Relaxed point defects in GaGeSbO6 (P42nm)

Each is one defect in a periodic cell, named by the atoms that it adds and removes. Nearby atoms may have rearranged, and its site needn't be the most stable one. Unless it was free, the lattice is the bulk crystal's, which may come from another functional.

O in place of one Ga atom (Ga9Ge10O61Sb10, charge -1), loosely relaxed in r2SCAN:
90
Lattice="0 4.5373 8.9506 9.0746 -4.5373 0 4.5373 9.0746 0" pbc="T T T"
Sb 2.256 2.249 1.437
Sb 6.83 -2.271 1.505
O 5.438 -0.852 1.51
O 9.948 -0.841 1.525
O 3.698 0.862 1.524
O 8.225 0.879 1.506
Sb 6.811 2.271 1.481
Sb 11.351 2.293 1.502
O 5.431 3.686 1.515
O 9.965 3.704 1.503
O 8.179 5.394 1.527
O 3.693 5.45 1.506
Sb 6.764 6.85 1.475
O 5.411 8.18 1.578
O 12.785 5.561 1.709
O 3.215 3.187 2.928
Ge 4.588 9.079 2.911
O 7.688 -1.269 2.996
Ge 4.559 -0.022 2.954
Ge 9.08 0.008 2.969
O 1.425 1.348 2.979
O 5.92 1.348 2.98
O 10.423 1.375 2.973
O 7.753 3.158 2.977
Ge 4.555 4.536 2.95
Ge 9.063 4.56 2.961
O 5.91 5.861 2.982
O 10.387 5.921 2.99
O 3.166 7.743 2.977
O 7.772 7.689 2.98
O 3.701 0.859 4.397
Ga 2.325 2.254 4.432
O 0.931 3.647 4.362
O 5.441 3.668 4.411
O 9.941 3.67 4.411
O 3.654 5.411 4.394
O 8.172 5.378 4.43
O 12.76 5.408 4.419
Ga 11.382 6.8 4.444
O 5.416 8.183 4.409
O 9.976 8.204 4.421
O 8.252 0.85 4.473
Ga 6.839 2.237 4.475
Ga 11.338 2.283 4.478
Ga 6.807 6.807 4.45
Sb 4.534 4.551 5.931
Sb 4.56 9.072 5.937
Sb 9.205 -0.105 5.968
O 5.918 1.425 6.004
O 10.454 1.432 6.017
O 3.211 3.094 5.957
O 7.702 3.065 6.045
Sb 9.064 4.522 5.962
O 5.949 5.939 5.991
O 10.454 5.943 5.958
O 3.142 7.666 5.999
O 7.691 7.652 5.992
O 12.231 7.655 5.974
Sb 9.082 9.061 5.951
O 5.997 10.43 5.956
O 8.002 0.752 7.427
O 1.018 3.553 7.366
O 5.448 3.674 7.444
O 10.02 3.675 7.445
O 3.639 5.452 7.427
Ge 6.804 6.806 7.435
Ge 11.321 6.773 7.363
O 5.471 8.161 7.434
O 10.012 8.166 7.441
O 3.625 9.994 7.42
O 8.169 9.972 7.434
Ge 6.818 11.337 7.417
Ge 6.695 2.329 7.464
O 8.16 5.446 7.453
Ge 2.289 6.815 7.472
O 12.711 9.2 8.689
O 1.427 5.995 8.849
O 12.254 7.673 8.772
O 3.186 3.105 8.88
O 7.682 3.116 8.866
Ga 4.506 4.545 8.944
Ga 9.085 4.517 8.944
O 5.935 5.939 8.885
O 10.513 5.967 8.882
O 3.203 7.725 8.893
O 7.693 7.672 8.882
Ga 4.558 9.096 8.925
Ga 9.045 9.097 8.943
O 5.965 10.444 8.873
O 10.416 10.516 8.901

O in place of one Ga atom (Ga9Ge10O61Sb10, charge -3), loosely relaxed in r2SCAN:
90
Lattice="0 4.5373 8.9506 9.0746 -4.5373 0 4.5373 9.0746 0" pbc="T T T"
O 8.484 -3.086 0.982
Sb 6.825 -2.194 1.436
Sb 2.206 2.211 1.419
O 9.939 -0.853 1.516
O 5.412 -0.822 1.509
O 3.675 0.853 1.519
O 8.198 0.856 1.537
Sb 6.822 2.263 1.473
Sb 11.402 2.303 1.452
O 5.421 3.651 1.508
O 9.941 3.674 1.522
O 3.691 5.38 1.515
O 8.193 5.39 1.505
Sb 6.785 6.817 1.462
O 5.469 8.169 1.579
O 12.4 4.932 1.825
O 10.426 1.351 2.937
O 3.162 3.146 2.921
Ge 4.528 4.502 2.941
Ge 9.096 4.564 2.94
O 7.72 -1.339 2.993
Ge 4.534 -0.009 2.955
Ge 9.093 0.001 2.996
O 1.31 1.337 2.961
O 5.897 1.352 2.961
O 7.742 3.183 2.959
O 5.918 5.836 2.975
O 10.368 5.993 2.951
O 7.774 7.674 2.974
Ge 4.62 8.924 2.977
O 3.242 7.549 3.051
O 3.642 0.856 4.38
O 8.229 0.871 4.439
Ga 6.841 2.24 4.448
Ga 2.238 2.276 4.43
O 5.42 3.633 4.37
O 0.874 3.676 4.439
O 9.977 3.68 4.389
O 3.658 5.344 4.407
O 8.232 5.412 4.399
O 12.752 5.355 4.427
Ga 6.836 6.77 4.447
O 9.966 8.22 4.416
Ga 2.243 6.741 4.462
Ga 11.377 6.786 4.456
O 5.45 8.144 4.458
O 3.18 3.078 5.946
O 7.633 3.214 5.941
Sb 4.56 4.492 5.93
Sb 9.096 4.535 5.946
Sb 9.069 9.093 5.942
O 10.493 1.403 5.992
O 5.885 1.452 5.952
O 5.976 5.9 5.975
O 10.493 5.935 5.99
O 3.144 7.65 5.986
O 12.208 7.65 5.991
O 7.681 7.67 5.975
Sb 4.54 9.058 5.961
O 5.979 10.408 5.957
Sb 9.076 -0.006 6.089
O 8.09 0.997 7.355
Ge 6.83 2.276 7.41
O 0.97 3.546 7.388
O 5.427 3.599 7.42
O 9.986 3.619 7.433
O 3.686 5.451 7.399
O 8.203 5.507 7.411
Ge 2.3 6.792 7.44
Ge 6.821 6.798 7.42
O 5.466 8.129 7.435
O 9.977 8.171 7.427
O 3.628 9.958 7.437
O 8.15 9.978 7.433
Ge 6.786 11.356 7.411
Ge 11.357 6.813 7.458
O 7.533 3.367 8.794
O 1.526 5.894 8.802
O 12.203 7.63 8.847
O 3.184 3.1 8.871
Ga 4.52 4.535 8.916
Ga 9.071 4.543 8.933
O 5.947 5.929 8.872
O 10.44 5.91 8.896
O 3.181 7.707 8.887
O 7.696 7.676 8.879
Ga 4.548 9.076 8.933
Ga 9.099 9.098 8.927
O 5.968 10.418 8.871
O 10.447 10.52 8.883

O in place of one Ga atom (Ga9Ge10O61Sb10, charge -2, atomic moments summing to 0.9 μB), loosely relaxed in r2SCAN:
90
Lattice="0 4.5373 8.9506 9.0746 -4.5373 0 4.5373 9.0746 0" pbc="T T T"
Ga 4.508 0.004 0.001
Sb 2.258 2.242 1.447
Sb 6.84 -2.299 1.502
O 5.434 -0.871 1.514
O 9.919 -0.888 1.532
O 3.707 0.859 1.532
O 8.205 0.862 1.52
Sb 6.817 2.263 1.482
Sb 11.357 2.272 1.463
O 5.432 3.663 1.515
O 9.941 3.691 1.522
O 3.693 5.397 1.53
O 8.186 5.407 1.521
Sb 6.763 6.845 1.478
O 5.42 8.174 1.586
O 12.734 5.495 1.746
O 3.208 3.167 2.94
Ge 4.551 4.522 2.948
Ge 4.567 9.048 2.916
O 7.681 -1.284 3.004
Ge 4.567 -0.034 2.96
Ge 9.075 -0.001 2.967
O 1.418 1.326 2.979
O 5.92 1.34 2.983
O 10.423 1.353 2.957
O 7.74 3.17 2.977
Ge 9.071 4.56 2.956
O 5.92 5.846 2.983
O 10.381 5.928 3.002
O 3.166 7.704 2.984
O 7.77 7.693 2.982
O 3.702 0.851 4.403
Ga 2.316 2.234 4.434
O 0.917 3.626 4.361
O 5.421 3.656 4.403
O 9.938 3.667 4.414
O 3.658 5.404 4.39
O 8.196 5.407 4.419
O 12.759 5.405 4.441
Ga 6.811 6.804 4.449
O 5.412 8.172 4.415
O 9.978 8.199 4.433
O 8.258 0.858 4.461
Ga 6.839 2.243 4.467
Ga 11.336 2.272 4.455
Ga 11.387 6.798 4.477
Sb 4.528 4.55 5.925
Sb 4.558 9.059 5.947
Sb 9.202 -0.108 5.96
O 5.914 1.435 5.995
O 10.505 1.392 5.991
O 3.199 3.096 5.956
O 7.631 3.18 5.988
Sb 9.075 4.547 5.957
O 5.949 5.933 5.984
O 10.478 5.948 6.004
O 3.141 7.661 5.994
O 7.685 7.658 5.992
O 12.218 7.682 6.019
Sb 9.087 9.062 5.962
O 6.001 10.414 5.96
O 8.123 1.043 7.26
Ge 6.709 2.369 7.438
O 1.003 3.543 7.364
O 9.979 3.616 7.425
O 5.424 3.671 7.445
O 8.148 5.447 7.445
O 3.652 5.457 7.429
Ge 6.808 6.801 7.436
O 5.471 8.144 7.44
O 3.638 9.966 7.425
O 8.169 9.98 7.441
Ge 6.811 11.337 7.419
Ge 2.292 6.809 7.459
Ge 11.35 6.78 7.465
O 9.993 8.165 7.453
O 8.368 0.563 8.528
O 3.176 3.112 8.88
O 7.656 3.156 8.876
Ga 9.077 4.506 8.944
O 5.939 5.927 8.887
O 10.426 5.877 8.897
O 1.47 5.973 8.85
O 12.184 7.576 8.867
O 3.195 7.723 8.893
O 7.69 7.672 8.885
Ga 4.552 9.097 8.934
Ga 9.071 9.091 8.949
O 5.968 10.436 8.876
O 10.44 10.512 8.877

O in place of one Sb atom (Ga10Ge10O61Sb9, charge +1, atomic moments summing to 3.4 μB), loosely relaxed in r2SCAN:
90
Lattice="0 4.5373 8.9506 9.0746 -4.5373 0 4.5373 9.0746 0" pbc="T T T"
Sb 6.802 -2.281 1.489
O 5.414 -0.856 1.524
O 9.935 -0.867 1.512
O 8.17 0.828 1.528
O 3.663 0.874 1.51
Sb 2.274 2.284 1.485
Sb 6.797 2.272 1.476
Sb 11.345 2.253 1.453
O 5.396 3.669 1.498
O 9.955 3.676 1.515
O 3.671 5.393 1.493
O 8.222 5.409 1.512
O 12.737 5.378 1.529
Sb 6.81 6.798 1.482
O 5.418 8.205 1.479
O 10.409 1.332 2.936
Ge 4.542 4.541 2.938
O 3.203 7.677 2.935
Ge 4.568 9.021 2.939
O 7.748 -1.419 3.009
Ge 4.527 0.015 2.952
Ge 9.059 -0.021 2.96
O 1.314 1.385 2.972
O 5.875 1.362 2.973
O 3.18 3.195 2.965
O 7.717 3.183 2.96
Ge 9.073 4.529 2.951
O 5.907 5.872 2.958
O 10.433 5.888 2.988
O 7.723 7.724 2.967
O 5.592 8.257 4.273
O 3.637 0.884 4.415
O 8.203 0.884 4.4
Ga 11.309 2.231 4.383
O 9.93 3.641 4.38
O 0.875 3.67 4.43
O 5.412 3.677 4.398
O 3.674 5.43 4.392
O 8.215 5.408 4.409
O 9.93 8.222 4.407
Ga 2.249 2.269 4.463
Ga 6.793 2.281 4.458
O 12.626 5.192 4.466
Ga 6.817 6.778 4.477
Ga 11.289 6.828 4.488
O 3.939 8.916 5.604
O 3.065 7.813 5.822
Sb 9.086 4.509 5.938
Sb 4.54 4.559 5.937
Sb 9.058 9.095 5.95
Sb 9.062 0.02 5.951
O 5.932 1.414 5.994
O 10.508 1.446 5.983
O 7.668 3.128 5.994
O 3.142 3.159 5.987
O 5.963 5.929 5.996
O 10.483 5.927 6.003
O 7.683 7.667 6.01
O 12.18 7.703 5.974
O 5.981 10.429 6.071
O 8.166 0.933 7.442
Ge 6.792 2.281 7.441
O 0.918 3.638 7.422
O 5.441 3.638 7.441
O 10.007 3.624 7.442
O 8.177 5.416 7.438
O 3.629 5.516 7.414
Ge 6.867 6.763 7.437
Ge 11.298 6.848 7.423
O 9.977 8.183 7.436
O 8.132 9.992 7.434
Ge 2.236 6.799 7.468
O 5.443 8.041 7.492
O 3.709 10.218 7.543
Ge 6.838 11.398 7.457
O 3.146 7.698 8.849
Ga 9.068 0.008 8.931
O 7.681 3.13 8.892
O 3.155 3.163 8.896
Ga 9.067 4.535 8.942
Ga 4.542 4.55 8.93
O 1.392 5.937 8.896
O 5.928 5.939 8.873
O 10.43 5.956 8.876
O 7.715 7.651 8.892
O 12.217 7.684 8.862
Ga 4.558 9.089 8.888
Ga 9.073 9.069 8.941
O 5.958 10.472 8.868
O 10.462 10.471 8.882

O in place of one Sb atom (Ga10Ge10O61Sb9, charge -1, atomic moments summing to 1.7 μB), loosely relaxed in r2SCAN:
90
Lattice="0 4.5373 8.9506 9.0746 -4.5373 0 4.5373 9.0746 0" pbc="T T T"
Sb 6.832 -2.292 1.498
O 5.451 -0.854 1.509
O 9.939 -0.855 1.515
O 8.163 0.825 1.54
O 3.664 0.858 1.506
Sb 2.272 2.282 1.492
Sb 6.794 2.275 1.468
Sb 11.346 2.255 1.458
O 5.391 3.662 1.476
O 9.958 3.684 1.533
O 3.658 5.382 1.478
O 8.228 5.393 1.501
Sb 6.829 6.795 1.456
O 5.44 8.203 1.46
O 12.763 5.37 1.573
Ge 4.544 -0.008 2.942
O 10.404 1.352 2.949
Ge 4.538 4.535 2.913
O 5.911 5.853 2.916
O 3.192 7.683 2.937
O 7.795 7.682 2.922
O 7.76 -1.419 3.019
Ge 9.071 -0.012 2.968
O 1.317 1.384 2.974
O 5.88 1.361 2.965
O 3.183 3.173 2.98
O 7.72 3.174 2.96
Ge 9.065 4.538 2.957
O 10.431 5.897 2.991
Ge 4.642 8.956 2.987
O 5.516 8.179 4.286
O 3.667 0.859 4.391
O 8.204 0.878 4.413
Ga 11.327 2.257 4.397
O 0.895 3.685 4.42
O 5.417 3.677 4.383
O 9.929 3.666 4.399
O 3.668 5.422 4.376
O 8.182 5.413 4.392
Ga 6.762 6.849 4.442
O 9.959 8.228 4.406
Ga 2.237 2.199 4.509
Ga 6.791 2.275 4.455
O 12.57 5.179 4.514
Ga 11.293 6.828 4.502
O 3.865 9.049 5.696
Sb 4.544 4.562 5.927
Sb 9.051 4.551 5.943
O 3.098 7.773 5.869
Sb 9.083 0.001 5.958
O 5.935 1.413 5.99
O 10.508 1.454 5.985
O 7.67 3.13 5.989
O 3.171 3.163 5.983
O 5.971 5.917 5.98
O 10.425 5.973 6
O 7.723 7.635 5.986
O 12.199 7.687 5.98
Sb 9.058 9.082 5.952
O 5.934 10.515 6.044
O 8.166 0.933 7.436
Ge 6.797 2.278 7.438
O 5.459 3.639 7.437
O 9.995 3.648 7.437
O 0.93 3.669 7.448
O 8.136 5.43 7.448
O 3.63 5.513 7.412
Ge 6.804 6.83 7.42
Ge 11.33 6.82 7.441
O 10.008 8.185 7.436
Ge 6.806 11.333 7.406
Ge 2.251 6.834 7.46
O 5.493 8.12 7.453
O 8.182 9.985 7.453
O 3.538 10.091 7.571
Ga 4.566 9.091 8.797
Ga 9.066 0.012 8.945
O 3.165 3.141 8.858
O 7.699 3.122 8.894
Ga 4.539 4.54 8.921
Ga 9.057 4.555 8.94
O 5.929 5.927 8.877
O 1.383 5.955 8.893
O 10.384 5.988 8.902
O 7.732 7.642 8.897
O 3.148 7.68 8.868
O 12.186 7.73 8.895
Ga 9.091 9.057 8.937
O 5.959 10.474 8.867
O 10.485 10.469 8.893

O in place of one Sb atom (Ga10Ge10O61Sb9, charge -3), loosely relaxed in r2SCAN:
90
Lattice="0 4.5373 8.9506 9.0746 -4.5373 0 4.5373 9.0746 0" pbc="T T T"
Ga 9.069 -4.516 0.009
Sb 6.823 6.799 1.445
Sb 6.835 -2.292 1.492
O 5.443 -0.87 1.508
O 9.938 -0.851 1.515
O 8.179 0.833 1.544
O 3.668 0.856 1.501
Sb 2.274 2.284 1.477
Sb 6.795 2.269 1.465
Sb 11.367 2.258 1.477
O 5.394 3.65 1.477
O 9.964 3.683 1.546
O 3.668 5.384 1.477
O 8.221 5.384 1.5
O 5.436 8.21 1.476
O 12.768 5.389 1.578
Ge 4.545 -0.012 2.94
Ge 4.545 4.528 2.901
O 5.92 5.847 2.908
O 7.794 7.681 2.916
O 7.741 -1.391 3
Ge 9.073 0.001 2.969
O 5.889 1.349 2.963
O 1.338 1.385 2.961
O 10.409 1.364 2.964
O 3.188 3.17 2.97
O 7.731 3.164 2.964
Ge 9.065 4.537 2.959
O 10.398 5.914 2.968
O 3.187 7.699 2.963
Ge 4.647 8.977 3.037
O 5.494 8.171 4.313
O 3.684 0.857 4.383
O 8.191 0.873 4.415
Ga 11.342 2.255 4.439
O 0.882 3.691 4.396
O 5.432 3.669 4.373
O 9.947 3.686 4.416
O 12.595 5.297 4.424
O 3.678 5.401 4.359
O 8.174 5.411 4.383
Ga 6.74 6.87 4.444
O 9.964 8.224 4.399
Ga 2.231 2.205 4.515
Ga 6.792 2.267 4.455
Ga 11.296 6.81 4.487
O 3.568 9.232 5.744
Sb 4.558 4.563 5.924
Sb 9.043 4.574 5.948
O 3.168 7.567 5.917
Sb 9.076 -0.023 5.962
O 5.932 1.403 5.985
O 10.458 1.399 5.987
O 7.677 3.129 5.985
O 3.201 3.184 5.979
O 5.996 5.885 5.968
O 10.385 6.022 6.003
O 7.742 7.607 5.98
O 12.181 7.699 5.973
Sb 9.052 9.064 5.955
O 5.977 10.55 5.997
O 8.147 0.926 7.438
Ge 6.801 2.269 7.432
O 5.478 3.625 7.435
O 9.999 3.661 7.422
O 3.635 5.47 7.434
Ge 2.279 6.837 7.416
Ge 6.74 6.866 7.433
O 10.023 8.184 7.443
Ge 6.775 11.31 7.373
O 0.913 3.672 7.474
O 8.124 5.435 7.455
Ge 11.36 6.805 7.457
O 5.505 8.089 7.484
O 8.202 9.98 7.46
O 3.6 10.154 7.571
Ga 4.585 9.059 8.713
O 3.166 3.133 8.849
O 7.707 3.119 8.891
Ga 4.544 4.526 8.917
Ga 9.061 4.563 8.935
O 5.97 5.856 8.915
O 1.382 5.963 8.878
O 10.394 5.989 8.92
O 7.761 7.62 8.917
O 3.123 7.69 8.867
O 12.163 7.776 8.926
Ga 9.094 9.045 8.939
O 5.965 10.472 8.87
O 10.484 10.469 8.896

O in place of one Sb atom (Ga10Ge10O61Sb9, charge -5), loosely relaxed in r2SCAN:
90
Lattice="0 4.5373 8.9506 9.0746 -4.5373 0 4.5373 9.0746 0" pbc="T T T"
Ga 9.063 0.021 0.005
O 10.368 1.462 0.022
O 12.16 3.219 0.003
Ga 9.111 4.504 0.008
Sb 6.818 6.77 1.447
Sb 6.863 -2.299 1.512
O 5.428 -0.899 1.515
O 9.936 -0.875 1.537
O 3.73 0.855 1.493
Sb 2.324 2.284 1.46
Sb 6.793 2.272 1.477
Sb 11.366 2.257 1.52
O 5.386 3.64 1.479
O 3.673 5.389 1.496
O 8.211 5.363 1.51
O 12.804 5.418 1.496
O 5.426 8.171 1.467
O 8.207 0.867 1.554
O 9.96 3.681 1.572
Ge 4.549 -0.022 2.95
O 1.532 1.282 2.885
Ge 4.541 4.517 2.914
O 5.937 5.813 2.912
O 10.377 5.919 2.946
O 7.778 7.677 2.916
O 7.644 -1.263 2.977
Ge 9.08 0.016 2.981
O 5.896 1.343 2.975
O 10.436 1.374 3.016
O 3.2 3.175 2.979
O 7.717 3.173 2.976
Ge 9.073 4.536 2.983
O 3.188 7.749 2.973
Ge 4.702 8.957 3.035
O 4.111 10.282 4.078
O 5.474 8.089 4.336
O 3.698 0.85 4.407
O 8.19 0.876 4.421
O 0.871 3.661 4.387
O 5.429 3.656 4.393
O 9.89 3.655 4.445
O 3.693 5.41 4.362
O 8.171 5.406 4.402
O 9.952 8.205 4.407
Ga 2.182 2.155 4.506
Ga 6.798 2.264 4.47
Ga 6.755 6.835 4.464
Ga 11.286 6.792 4.517
Ga 2.368 6.921 4.543
O 12.09 5.179 4.884
Sb 4.533 4.563 5.937
Sb 9.066 -0.043 5.961
O 10.425 1.348 5.991
O 5.938 1.388 5.991
O 7.669 3.125 5.998
O 3.18 3.164 5.968
Sb 9.044 4.574 5.991
O 5.999 5.851 5.989
O 7.745 7.595 5.999
O 12.143 7.736 6.002
Sb 9.064 9.038 5.976
O 5.988 10.5 6.026
O 10.212 6.12 6.113
O 3.172 7.519 6.069
O 8.145 0.924 7.448
Ge 6.804 2.258 7.445
O 5.473 3.59 7.431
Ge 2.3 6.804 7.405
Ge 6.748 6.841 7.449
Ge 6.777 11.29 7.382
O 0.9 3.636 7.48
O 9.959 3.639 7.464
O 3.637 5.373 7.492
O 8.07 5.402 7.491
Ge 11.37 6.758 7.476
O 5.544 8.086 7.497
O 10.043 8.214 7.483
O 8.212 9.975 7.473
O 3.509 10.061 7.534
Ga 4.541 9.072 8.654
Ga 9.065 0.017 8.945
O 3.165 3.098 8.864
O 7.688 3.136 8.9
Ga 4.571 4.478 8.931
O 5.977 5.844 8.936
O 1.411 5.942 8.876
O 7.771 7.615 8.935
O 3.146 7.673 8.882
O 5.953 10.45 8.876
O 10.479 10.479 8.914

O in place of one Sb atom (Ga10Ge10O61Sb9, charge -2, atomic moments summing to 0.9 μB), loosely relaxed in r2SCAN:
90
Lattice="0 4.5373 8.9506 9.0746 -4.5373 0 4.5373 9.0746 0" pbc="T T T"
Sb 6.83 6.797 1.441
Sb 6.828 -2.292 1.502
O 5.433 -0.876 1.52
O 9.931 -0.85 1.516
O 8.17 0.826 1.55
O 3.662 0.858 1.512
Sb 2.265 2.284 1.502
Sb 6.79 2.265 1.468
Sb 11.357 2.254 1.46
O 5.383 3.646 1.48
O 9.96 3.682 1.534
O 3.667 5.382 1.465
O 8.238 5.397 1.5
O 5.437 8.205 1.466
O 12.766 5.379 1.572
O 10.409 1.36 2.949
Ge 4.539 4.536 2.906
O 5.922 5.847 2.905
O 3.187 7.696 2.937
O 7.781 7.684 2.922
O 7.758 -1.415 3.021
Ge 4.541 -0.011 2.95
Ge 9.072 -0.001 2.97
O 5.886 1.347 2.968
O 1.313 1.384 2.975
O 3.176 3.181 2.984
O 7.719 3.172 2.959
Ge 9.066 4.531 2.956
O 10.442 5.885 2.995
Ge 4.637 8.967 2.993
O 5.497 8.158 4.288
O 3.673 0.865 4.386
O 8.205 0.889 4.42
Ga 11.333 2.266 4.401
O 0.899 3.717 4.408
O 5.415 3.674 4.373
O 9.921 3.664 4.409
O 3.678 5.439 4.371
O 8.186 5.413 4.384
Ga 6.767 6.84 4.443
O 9.959 8.219 4.407
Ga 2.226 2.213 4.519
Ga 6.785 2.273 4.455
O 12.605 5.199 4.507
Ga 11.304 6.82 4.504
O 3.925 9.031 5.699
Sb 4.552 4.565 5.924
O 3.084 7.8 5.877
Sb 9.09 0.004 5.962
O 5.929 1.406 5.988
O 10.52 1.461 5.99
O 7.663 3.134 5.987
O 3.182 3.188 5.982
Sb 9.036 4.566 5.953
O 5.993 5.882 5.963
O 10.432 5.968 5.997
O 7.731 7.615 5.978
O 12.203 7.695 5.979
Sb 9.041 9.072 5.952
O 5.95 10.546 6.003
O 8.165 0.944 7.434
Ge 6.789 2.276 7.435
O 5.458 3.631 7.439
O 9.985 3.648 7.439
O 8.126 5.444 7.45
O 3.643 5.524 7.419
Ge 11.34 6.815 7.439
Ge 6.73 6.867 7.426
O 10.014 8.181 7.43
Ge 6.773 11.312 7.374
O 0.929 3.694 7.461
Ge 2.265 6.845 7.467
O 5.453 8.071 7.456
O 8.194 9.986 7.458
O 3.535 10.085 7.568
Ga 4.598 9.046 8.746
O 3.158 3.143 8.846
Ga 9.067 0.02 8.947
O 7.694 3.121 8.898
Ga 4.538 4.537 8.923
Ga 9.046 4.566 8.937
O 5.967 5.859 8.912
O 1.383 5.958 8.897
O 10.383 5.994 8.907
O 7.732 7.635 8.909
O 3.119 7.693 8.891
O 12.18 7.745 8.899
Ga 9.09 9.045 8.933
O 5.952 10.474 8.867
O 10.49 10.462 8.896

O in place of one Sb atom (Ga10Ge10O61Sb9, charge -4, atomic moments summing to 0.9 μB), loosely relaxed in r2SCAN:
90
Lattice="0 4.5373 8.9506 9.0746 -4.5373 0 4.5373 9.0746 0" pbc="T T T"
Ga 9.06 0.021 0.011
O 10.374 1.459 0.021
Ga 9.114 4.495 0.014
Sb 6.834 6.755 1.441
O 5.446 8.164 1.433
Sb 6.858 -2.301 1.52
O 5.428 -0.906 1.527
O 9.934 -0.871 1.539
O 3.708 0.858 1.489
Sb 2.31 2.29 1.46
Sb 6.788 2.275 1.477
Sb 11.374 2.254 1.523
O 5.393 3.645 1.481
O 3.675 5.394 1.488
O 8.245 5.375 1.524
O 12.812 5.403 1.54
O 8.194 0.854 1.562
O 9.973 3.682 1.582
Ge 4.53 -0.006 2.94
O 1.482 1.307 2.904
Ge 4.548 4.518 2.903
O 5.936 5.824 2.909
O 7.774 7.685 2.913
O 7.676 -1.317 3.006
Ge 9.084 0.017 2.98
O 5.89 1.34 2.975
O 10.436 1.374 3.018
O 3.198 3.177 2.971
O 7.724 3.165 2.981
Ge 9.073 4.521 2.996
O 10.431 5.894 3.007
O 3.202 7.749 2.983
Ge 4.747 8.915 2.976
O 4.072 10.214 4.152
O 5.485 8.108 4.323
O 3.689 0.862 4.4
O 8.179 0.867 4.419
O 0.863 3.657 4.387
O 5.43 3.658 4.391
O 3.701 5.402 4.361
O 8.173 5.406 4.403
O 9.922 8.236 4.41
Ga 2.232 2.197 4.504
Ga 6.787 2.263 4.47
O 9.921 3.67 4.451
Ga 6.756 6.841 4.46
Ga 2.358 6.868 4.539
Ga 11.219 6.872 4.539
O 12.134 5.136 4.867
Sb 4.548 4.565 5.94
Sb 9.065 -0.04 5.959
O 10.42 1.343 5.995
O 5.93 1.388 5.997
O 7.665 3.12 6
O 3.194 3.175 5.979
Sb 9.033 4.564 5.988
O 6.003 5.866 5.987
O 3.14 7.54 6.045
O 7.738 7.607 5.997
O 12.148 7.711 5.989
Sb 9.038 9.065 5.985
O 5.999 10.52 5.994
O 10.245 6.098 6.076
O 8.132 0.911 7.447
O 5.48 3.594 7.441
Ge 2.297 6.81 7.4
Ge 6.77 11.299 7.374
Ge 6.8 2.256 7.451
O 0.888 3.631 7.474
O 9.952 3.645 7.466
O 3.646 5.392 7.486
O 8.086 5.418 7.489
Ge 6.747 6.847 7.455
Ge 11.353 6.767 7.487
O 5.537 8.084 7.499
O 10.031 8.204 7.474
O 8.203 9.982 7.488
O 3.494 10.056 7.479
Ga 4.532 9.08 8.626
Ga 9.064 0.021 8.937
O 3.167 3.1 8.858
O 7.693 3.123 8.911
Ga 4.566 4.487 8.931
O 5.977 5.842 8.937
O 1.404 5.946 8.874
O 7.771 7.621 8.941
O 3.136 7.681 8.872
O 12.167 7.75 8.948
O 5.951 10.451 8.862
O 10.488 10.463 8.926

O in place of one Ge atom (Ga10Ge9O61Sb10, charge -2), loosely relaxed in r2SCAN:
90
Lattice="0 4.5373 8.9506 9.0746 -4.5373 0 4.5373 9.0746 0" pbc="T T T"
Ga 9.067 -4.491 0.065
O 5.601 8.235 1.269
O 12.694 5.43 1.417
Sb 6.819 6.827 1.42
Sb 6.854 -2.311 1.466
O 5.427 -0.882 1.51
O 9.938 -0.83 1.513
O 3.716 0.862 1.489
O 8.214 0.9 1.517
Sb 2.255 2.247 1.52
Sb 6.81 2.283 1.464
Sb 11.351 2.272 1.482
O 5.421 3.687 1.493
O 9.957 3.679 1.521
O 8.218 5.402 1.506
O 3.732 5.484 1.52
Ge 4.543 -0.014 2.935
O 3.237 3.263 2.946
Ge 4.566 4.553 2.948
O 5.958 5.844 2.938
O 7.693 -1.308 2.966
Ge 9.06 -0.017 2.962
O 1.442 1.419 3
O 5.905 1.364 2.956
O 10.433 1.363 2.976
O 7.728 3.202 2.956
Ge 9.098 4.554 2.956
O 10.396 5.917 2.971
O 7.727 7.706 2.97
O 12.163 3.228 3.102
O 4.621 8.123 3.167
O 3.708 0.887 4.388
O 8.211 0.899 4.413
Ga 2.26 2.278 4.414
O 0.87 3.704 4.423
O 5.433 3.681 4.408
O 9.93 3.655 4.424
O 3.691 5.449 4.413
O 8.217 5.397 4.412
Ga 6.845 6.739 4.43
O 9.958 8.195 4.398
Ga 11.293 2.225 4.531
Ga 6.816 2.277 4.451
O 12.665 5.516 4.533
Ga 11.363 6.798 4.465
O 5.223 7.951 4.475
Sb 4.534 4.543 5.947
O 7.638 7.693 5.945
Sb 9.085 9.076 5.927
Sb 4.438 9.176 5.927
Sb 9.058 0.002 5.976
O 5.952 1.409 5.979
O 10.467 1.399 6.036
O 3.136 3.14 5.955
O 7.678 3.147 5.987
Sb 9.078 4.548 5.974
O 5.972 5.909 5.985
O 10.425 5.98 6.026
O 3.087 7.692 6.027
O 12.152 7.739 6.031
O 5.964 10.455 5.963
O 8.163 0.94 7.446
Ge 6.81 2.277 7.434
O 0.911 3.609 7.425
O 5.468 3.639 7.411
O 3.636 5.462 7.441
O 8.153 5.488 7.441
Ge 6.782 6.838 7.409
O 5.404 8.167 7.378
O 9.96 8.167 7.447
O 8.159 9.978 7.393
Ge 6.804 11.341 7.4
O 9.983 3.645 7.462
Ge 2.283 6.831 7.472
Ge 11.321 6.829 7.453
O 3.596 10.025 7.494
O 3.248 3.067 8.807
O 5.99 10.405 8.83
O 10.418 10.515 8.844
O 7.64 3.207 8.854
Ga 4.561 4.514 8.927
Ga 9.056 4.545 8.944
O 10.451 5.949 8.903
O 1.406 5.981 8.869
O 5.933 5.954 8.865
O 3.15 7.7 8.921
O 7.666 7.709 8.861
O 12.195 7.695 8.895
Ga 4.549 9.081 8.918
Ga 9.07 9.116 8.918
